Relaxed crystal structures

BiWSbO6 (C2), relaxed in HSE06:
{"group": "C2", "cell": {"a": 16.481, "b": 5.703, "c": 5.504, "beta": 90.08}, "sites": [["Bi", "4c", 0.1772, 0, 0.0137], ["W", "2a", 0, 0.5788, 0], ["W", "2b", 0, 0.0835, 0.5], ["Sb", "4c", 0.1732, 0.4669, 0.4884], ["O", "4c", 0.0083, 0.3784, 0.7533], ["O", "4c", 0.0077, 0.886, 0.7448], ["O", "4c", 0.1115, 0.153, 0.4678], ["O", "4c", 0.1082, 0.6555, 0.0313], ["O", "4c", 0.2441, 0.3227, 0.2389], ["O", "4c", 0.2569, 0.8205, 0.2581]]}

BiMoAsO6 (C2), relaxed in HSE06:
{"group": "C2", "cell": {"a": 15.179, "b": 6.793, "c": 5.55, "beta": 90.54}, "sites": [["Bi", "4c", 0.1706, 0, 0.0054], ["Mo", "2a", 0, 0.5831, 0], ["Mo", "2b", 0, 0.1692, 0.5], ["As", "4c", 0.1877, 0.4464, 0.4924], ["O", "4c", 0.0141, 0.4321, 0.7513], ["O", "4c", 0.0155, 1.0154, 0.7404], ["O", "4c", 0.1202, 0.2283, 0.4487], ["O", "4c", 0.0985, 0.7191, 0.0401], ["O", "4c", 0.2642, 0.3603, 0.276], ["O", "4c", 0.2626, 0.8563, 0.2379]]}

BiMoSbO6 (C2), relaxed in HSE06:
{"group": "C2", "cell": {"a": 16.128, "b": 5.874, "c": 5.587, "beta": 90.12}, "sites": [["Bi", "4c", 0.1773, 0, 0.0176], ["Mo", "2a", 0, 0.5725, 0], ["Mo", "2b", 0, 0.0818, 0.5], ["Sb", "4c", 0.1727, 0.4648, 0.485], ["O", "4c", 0.0114, 0.3875, 0.7579], ["O", "4c", 0.011, 0.9, 0.7389], ["O", "4c", 0.1115, 0.1615, 0.4584], ["O", "4c", 0.1064, 0.667, 0.0397], ["O", "4c", 0.2453, 0.3291, 0.2372], ["O", "4c", 0.2584, 0.8273, 0.2576]]}

WSbAsO6 (Amm2), relaxed in HSE06:
{"group": "Amm2", "cell": {"a": 5.397, "b": 15.851, "c": 5.933}, "sites": [["W", "2a", 0, 0, 0], ["W", "2b", 0.5, 0, 0.4891], ["Sb", "4d", 0, 0.1787, 0.6288], ["As", "4e", 0.5, 0.1815, 0.1658], ["O", "4c", 0.249, 0, 0.1911], ["O", "4c", 0.2526, 0, 0.6808], ["O", "4d", 0, 0.1132, 0.923], ["O", "4e", 0.5, 0.1167, 0.4236], ["O", "8f", 0.2551, 0.2465, 0.268]]}

BiWAsO6 (Amm2), relaxed in HSE06:
{"group": "Amm2", "cell": {"a": 5.411, "b": 16.219, "c": 5.83}, "sites": [["Bi", "4d", 0, 0.1786, 0], ["W", "2a", 0, 0, 0.4072], ["W", "2b", 0.5, 0, 0.8936], ["As", "4e", 0.5, 0.1782, 0.5699], ["O", "4c", 0.25, 0, 0.6049], ["O", "4c", 0.2527, 0, 0.0881], ["O", "4d", 0, 0.1092, 0.3283], ["O", "4e", 0.5, 0.1159, 0.8351], ["O", "8f", 0.2537, 0.2406, 0.6743]]}
